Relaxed structures: Fmmm Cs2P3(111) on P63mc BeO(10-10)

1 cell of Cs2P3(111) on 5 of BeO(10-10), with [1-10] along [2-423]; the film is strained by +3.3% and +0.6% in the plane and −1.0% along its normal. The learned potential PET-MAD placed the film on the substrate, for up to three pairs of terminations. DFT then relaxed up to 6 Å on each side of the interface, with the rest of the substrate held and the rest of the film rigid, and the same atoms of each slab alone.

The interface (70 Be, 16 Cs, 70 O and 24 P atoms), relaxed in r2SCAN+rVV10:
180
Lattice="-5.3774 4.3662 0 -2.6887 -8.7324 0 0 0 53.76" pbc="T T F"
O -5.379 -5.989 7.256
O -2.69 -5.989 7.256
O -5.379 -1.623 7.256
O -2.69 -1.623 7.256
O -5.379 2.743 7.256
Be -5.379 -4.506 7.478
Be -2.69 -4.506 7.478
Be -5.379 -0.14 7.478
Be -2.69 -0.14 7.478
Be -5.379 4.226 7.478
Be -4.034 -6.535 7.89
Be -6.723 -2.169 7.89
Be -4.034 -2.169 7.89
Be -1.345 -2.169 7.89
Be -4.034 2.197 7.89
O -6.724 -3.828 7.955
O -4.035 -3.828 7.955
O -1.346 -3.828 7.955
O -4.035 0.538 7.955
O -1.346 0.538 7.955
O -4.034 -6.01 9.548
O -6.723 -1.644 9.548
O -4.034 -1.644 9.548
O -1.345 -1.644 9.548
O -4.034 2.722 9.548
Be -6.722 -4.381 9.579
Be -4.033 -4.381 9.579
Be -6.722 -0.015 9.579
Be -4.033 -0.015 9.579
Be -1.344 -0.015 9.579
O -2.689 -8.195 10.306
Be -5.378 -6.539 10.3
Be -2.689 -6.539 10.3
O -5.377 -3.829 10.306
O -2.689 -3.829 10.306
Be -5.378 -2.173 10.3
Be -2.689 -2.173 10.3
O -5.377 0.537 10.306
O -2.689 0.537 10.306
Be -5.378 2.193 10.3
O -5.377 -6.016 11.861
O -2.689 -6.017 11.861
Be -5.377 -4.366 11.861
Be -2.689 -4.366 11.861
O -5.377 -1.65 11.861
O -2.689 -1.65 11.861
Be -5.377 0 11.861
Be -2.689 0 11.861
Be 0 0 11.861
O -5.377 2.716 11.861
Be -4.033 -6.55 12.637
O -6.722 -3.833 12.637
O -4.033 -3.833 12.637
O -1.344 -3.833 12.637
Be -6.722 -2.183 12.637
Be -4.033 -2.183 12.637
Be -1.344 -2.183 12.637
O -4.033 0.533 12.637
O -1.344 0.533 12.637
Be -4.033 2.183 12.637
O -4.033 -6.016 14.189
Be -6.722 -4.366 14.189
Be -4.033 -4.366 14.189
Be -1.344 -4.366 14.189
O -6.722 -1.65 14.189
O -4.033 -1.65 14.189
O -1.344 -1.65 14.189
Be -4.033 0 14.189
Be -1.344 0 14.189
O -4.033 2.716 14.189
O -2.689 -8.2 14.966
Be -2.689 -6.55 14.966
O -5.377 -3.833 14.966
O -2.689 -3.833 14.966
Be -5.377 -2.183 14.966
Be -2.689 -2.183 14.966
O -5.377 0.533 14.966
O -2.689 0.533 14.966
Be -5.377 2.183 14.966
Be -2.689 2.183 14.966
O -5.377 -6.016 16.518
O -2.689 -6.017 16.518
Be -5.377 -4.366 16.518
Be -2.689 -4.366 16.518
O -5.377 -1.65 16.518
O -2.689 -1.65 16.518
Be -5.377 0 16.518
Be -2.689 0 16.518
Be 0 0 16.518
O -5.377 2.716 16.518
Be -4.033 -6.55 17.294
O -6.722 -3.833 17.294
O -4.033 -3.833 17.294
O -1.344 -3.833 17.294
Be -6.722 -2.183 17.294
Be -4.033 -2.183 17.294
Be -1.344 -2.183 17.294
O -4.033 0.533 17.294
O -1.344 0.533 17.294
Be -4.033 2.183 17.294
O -4.04 -6.017 18.859
Be -6.722 -4.359 18.858
Be -4.036 -4.361 18.852
O -1.34 -1.65 18.857
O -6.723 -1.647 18.853
O -4.031 -1.647 18.853
Be -6.715 0.015 18.86
Be -4.038 0.016 18.86
Be -1.346 0.008 18.856
O -4.035 2.721 18.852
O -2.694 -8.195 19.603
Be -2.693 -6.571 19.571
O -5.369 -3.828 19.606
O -2.69 -3.827 19.613
Be -5.377 -2.198 19.576
Be -2.681 -2.192 19.577
O -5.377 0.535 19.622
O -2.694 0.536 19.614
Be -5.358 2.171 19.62
Be -2.716 2.175 19.616
O -5.385 -6.016 21.221
O -2.693 -6.008 21.215
Be -2.687 -4.349 21.234
O -5.375 -1.645 21.205
O -2.686 -1.649 21.222
Be -2.71 0.036 21.236
O -5.38 2.709 21.213
Be -5.381 -4.371 21.265
Be -5.361 0.027 21.287
Be -5.374 4.358 21.266
Be -4.047 -6.691 21.652
Be -6.718 -2.326 21.671
Be -4.038 -2.323 21.664
Be -1.328 -2.333 21.693
O -6.719 -3.8 21.851
O -4.027 -3.805 21.926
O -1.358 -3.822 21.915
O -4.025 0.551 21.939
O -1.348 0.562 21.896
Be -4.049 2.111 22.004
P -4.086 2.77 24.353
Cs -2.243 -0.367 24.549
Cs -3.024 -4.862 24.657
P -6.858 -3.911 25.043
P -5.409 1.294 25.219
P -2.512 -7.888 26.897
P -1.012 -2.649 27.093
Cs -4.745 -1.665 27.611
Cs -5.747 -6.134 27.794
P -1.098 -0.625 27.818
Cs -2.564 -7.123 30.46
P -4.516 -3.902 30.573
Cs -0.907 -2.861 30.719
P -4.545 -1.893 31.341
P -5.734 -5.427 31.469
P -5.807 -1.435 33.014
P -7.016 -4.965 33.13
Cs -2.568 0.363 33.762
P -7.032 -2.957 33.911
Cs -3.612 -4.1 34.019
Cs -5.825 -0.697 36.624
P -2.4 -1.842 36.737
Cs -6.857 -5.167 36.884
P -2.429 0.168 37.506
P -3.618 -3.366 37.634
P -3.692 0.625 39.179
P -4.9 -2.904 39.295
Cs -3.141 -6.31 39.927
P -4.916 -0.897 40.075
Cs -1.497 -2.039 40.184
Cs -3.635 1.38 42.741
P -2.914 -8.529 42.895
Cs -4.702 -3.15 43.046
P -2.961 -6.541 43.726
P -1.477 -1.323 43.753
P -4.215 -6.13 45.425
P -2.789 -0.879 45.393
Cs -6.428 0.157 45.915
P -2.813 1.092 46.228
Cs -7.482 -4.514 46.398

The strained slab of Fmmm Cs2P3(111) alone (16 Cs and 24 P atoms), relaxed in r2SCAN+rVV10:
40
Lattice="-5.3774 4.3662 0 -2.6887 -8.7324 0 0 0 35.84" pbc="T T F"
Cs -1.976 -0.238 6.909
P -4.017 2.901 6.978
Cs -3.029 -4.911 7.354
P -5.249 1.36 7.845
P -6.667 -3.867 7.858
P -2.602 -7.777 9.507
P -1.17 -2.565 9.517
Cs -4.759 -1.583 10.197
P -1.211 -0.563 10.339
Cs -5.87 -6.119 10.482
Cs -2.574 -7.074 13.053
P -4.526 -3.853 13.166
Cs -0.917 -2.811 13.312
P -4.555 -1.843 13.935
P -5.744 -5.377 14.063
P -5.818 -1.385 15.608
P -7.026 -4.915 15.723
Cs -2.578 0.412 16.355
P -7.043 -2.908 16.504
Cs -3.623 -4.05 16.612
Cs -5.835 -0.648 19.218
P -2.41 -1.792 19.331
Cs -6.867 -5.117 19.477
P -2.439 0.217 20.099
P -3.628 -3.317 20.227
P -3.702 0.675 21.772
P -4.91 -2.855 21.888
Cs -3.151 -6.26 22.52
P -4.927 -0.848 22.668
Cs -1.507 -1.99 22.777
Cs -3.645 1.429 25.334
P -2.925 -8.479 25.488
Cs -4.712 -3.1 25.639
P -2.971 -6.492 26.319
P -1.487 -1.273 26.346
P -4.225 -6.081 28.019
P -2.799 -0.83 27.987
Cs -6.438 0.206 28.508
P -2.824 1.141 28.821
Cs -7.492 -4.465 28.991
